Relaxed crystal structures

NH4CdCl3 (Pnma), relaxed in r2SCAN+rVV10:
{"group": "Pnma", "cell": {"a": 9.014, "b": 3.988, "c": 14.549}, "sites": [["N", "4c", 0.059, 0.25, 0.1762], ["H", "4c", 0.028, 0.25, 0.1084], ["H", "4c", 0.4653, 0.25, 0.284], ["H", "8d", 0.1227, 0.0445, 0.1922], ["Cd", "4c", 0.3347, 0.25, 0.9421], ["Cl", "4c", 0.2209, 0.25, 0.7825], ["Cl", "4c", 0.331, 0.25, 0.5034], ["Cl", "4c", 0.4751, 0.25, 0.102]]}

NH4SnCl3 (Pnma), relaxed in r2SCAN+rVV10:
{"group": "Pnma", "cell": {"a": 8.551, "b": 4.291, "c": 15.67}, "sites": [["N", "4c", 0.0795, 0.25, 0.1508], ["H", "4c", -0.0184, 0.25, 0.1126], ["H", "4c", 0.5472, 0.25, 0.2857], ["H", "8d", 0.1456, 0.0585, 0.1368], ["Sn", "4c", 0.3839, 0.25, 0.9279], ["Cl", "4c", 0.2051, 0.25, 0.8045], ["Cl", "4c", 0.3077, 0.25, 0.5003], ["Cl", "4c", 0.465, 0.25, 0.1527]]}

Cd(NH3)2Br2 (Cmm2), relaxed in r2SCAN+rVV10:
{"group": "Cmm2", "cell": {"a": 8.431, "b": 8.425, "c": 4.108}, "sites": [["Cd", "2a", 0, 0, 0], ["Br", "4e", 0, 0.2352, 0.4985], ["N", "4d", 0.2679, 0, -0.006], ["H", "4d", 0.3159, 0, 0.221], ["H", "8f", 0.3124, 0.0969, 0.8765]]}

NH4SiH2Cl (P-1), relaxed in r2SCAN+rVV10:
{"group": "P-1", "cell": {"a": 5.007, "b": 3.942, "c": 10.009, "alpha": 81.61, "beta": 93.28, "gamma": 89.89}, "sites": [["N", "2i", 0.2663, 0.9055, 0.137], ["Cl", "2i", 0.766, 0.3947, 0.1463], ["H", "2i", 0.4367, 0.0541, 0.1423], ["H", "2i", 0.0958, 0.0522, 0.1425], ["H", "2i", 0.2771, 0.7076, 0.2149], ["H", "2i", 0.2563, 0.8013, 0.0476], ["Si", "2i", 0.1272, 0.2521, 0.4935], ["H", "2i", 0.262, 0.2975, 0.363], ["H", "2i", 0.3448, 0.2112, 0.6021]]}

(NH4)3Si4H8Cl3 (P2), relaxed in r2SCAN+rVV10:
{"group": "P2", "cell": {"a": 5.086, "b": 3.904, "c": 16.669, "beta": 83.38}, "sites": [["N", "1a", 0, 0, 0], ["Cl", "1c", 0.5, 0.5134, 0], ["H", "2e", 0.1647, 0.155, 0], ["H", "2e", 0.9808, 0.846, 0.0507], ["N", "2e", 0.4401, 0.0168, 0.1601], ["Cl", "2e", 0.9368, 0.5101, 0.1653], ["H", "2e", 0.6076, 0.1691, 0.1608], ["H", "2e", 0.2715, 0.1676, 0.1606], ["H", "2e", 0.4223, 0.8608, 0.2095], ["H", "2e", 0.4596, 0.8624, 0.1095], ["Si", "2e", 0.1645, 0.499, 0.3674], ["H", "2e", 0.3558, 0.4955, 0.2926], ["H", "2e", 0.3306, 0.4995, 0.4356], ["Si", "2e", 0.9075, 0.999, 0.3773], ["H", "2e", 0.7571, 0.9989, 0.4596], ["H", "2e", 0.712, 1.0001, 0.3178]]}

Hg(NH2)Cl (Pmma), relaxed in r2SCAN+rVV10:
{"group": "Pmma", "cell": {"a": 6.742, "b": 4.363, "c": 5.078}, "sites": [["Hg", "2a", 0, 0, 0], ["N", "2e", 0.25, 0, 0.2395], ["H", "4k", 0.25, 0.1875, 0.3613], ["Cl", "2f", 0.25, 0.5, 0.7226]]}

NH4GeH2Cl (P-1), relaxed in r2SCAN+rVV10:
{"group": "P-1", "cell": {"a": 4.916, "b": 4.069, "c": 10.127, "alpha": 83.57, "beta": 92.02, "gamma": 89.92}, "sites": [["N", "2i", 0.2607, 0.869, 0.1412], ["Cl", "2i", 0.7606, 0.3586, 0.1515], ["H", "2i", 0.4339, 0.0119, 0.1497], ["H", "2i", 0.0875, 0.0098, 0.1502], ["H", "2i", 0.2681, 0.6725, 0.213], ["H", "2i", 0.254, 0.7769, 0.0497], ["Ge", "2i", 0.1325, 0.2516, 0.4933], ["H", "2i", 0.2793, 0.2857, 0.3613], ["H", "2i", 0.3557, 0.2208, 0.6028]]}

H4BN (Amm2), relaxed in r2SCAN+rVV10:
{"group": "Amm2", "cell": {"a": 2.605, "b": 5.035, "c": 7.334}, "sites": [["B", "2a", 0, 0, 0], ["N", "2b", 0.5, 0, 0.1211], ["H", "4d", 0, 0.2005, 0.9084], ["H", "4e", 0.5, 0.16, 0.2066]]}

(NH4)3Si4H8Cl3 (P2), relaxed in r2SCAN:
{"group": "P2", "cell": {"a": 5.164, "b": 3.912, "c": 17.23, "beta": 83.79}, "sites": [["N", "1a", 0, 0, 0], ["Cl", "1c", 0.5, 0.5138, 0], ["H", "2e", 0.1621, 0.1542, 0], ["H", "2e", 0.9823, 0.8468, 0.049], ["N", "2e", 0.4443, 0.0181, 0.1563], ["Cl", "2e", 0.9413, 0.5056, 0.1609], ["H", "2e", 0.6096, 0.1693, 0.1569], ["H", "2e", 0.2782, 0.1682, 0.1568], ["H", "2e", 0.4277, 0.8626, 0.204], ["H", "2e", 0.4623, 0.8646, 0.1074], ["Si", "2e", 0.164, 0.5026, 0.3648], ["H", "2e", 0.3465, 0.5, 0.2916], ["H", "2e", 0.3313, 0.503, 0.4301], ["Si", "2e", 0.9121, 1.0026, 0.3749], ["H", "2e", 0.766, 1.0024, 0.4544], ["H", "2e", 0.7185, 0.0032, 0.3173]]}

(NH4)3Si4H8Cl3 (P2), relaxed in r2SCAN+rVV10:
{"group": "P2", "cell": {"a": 5.16, "b": 3.886, "c": 32.962, "beta": 91.17}, "sites": [["N", "2e", 0.2554, 0.0037, 0.0408], ["Cl", "2e", 0.7554, 0.5078, 0.0412], ["H", "2e", 0.4185, 0.1582, 0.0409], ["H", "2e", 0.0922, 0.1582, 0.0409], ["H", "2e", 0.2587, 0.8484, 0.0662], ["H", "2e", 0.252, 0.8495, 0.0153], ["N", "2e", 0.7662, 0, 0.1238], ["Cl", "2e", 0.266, 0.5089, 0.1229], ["H", "2e", 0.9289, 0.155, 0.1236], ["H", "2e", 0.6035, 0.1551, 0.1236], ["H", "2e", 0.7695, 0.8464, 0.1494], ["H", "2e", 0.7629, 0.8445, 0.0984], ["N", "2e", 0.2773, 0.0137, 0.203], ["Cl", "2e", 0.776, 0.5045, 0.2059], ["H", "2e", 0.4428, 0.1663, 0.2035], ["H", "2e", 0.1113, 0.165, 0.2033], ["H", "2e", 0.281, 0.8564, 0.2278], ["H", "2e", 0.2744, 0.8598, 0.1775], ["Si", "2e", 0.0919, 0.4944, 0.3071], ["H", "2e", 0.2463, 0.491, 0.2694], ["H", "2e", 0.2869, 0.495, 0.3412], ["Si", "2e", 0.8419, 0.9945, 0.3124], ["H", "2e", 0.7323, 0.9943, 0.3539], ["H", "2e", 0.6212, -0.0046, 0.2827], ["Si", "2e", 0.8702, 0.4945, 0.4403], ["H", "2e", 0.7444, 0.4945, 0.4806], ["H", "2e", 0.6592, 0.4945, 0.4087], ["Si", "2e", 0.1197, 0.9945, 0.4339], ["H", "2e", 0.2444, 0.9945, 0.3935], ["H", "2e", 0.3312, 0.9944, 0.4653]]}
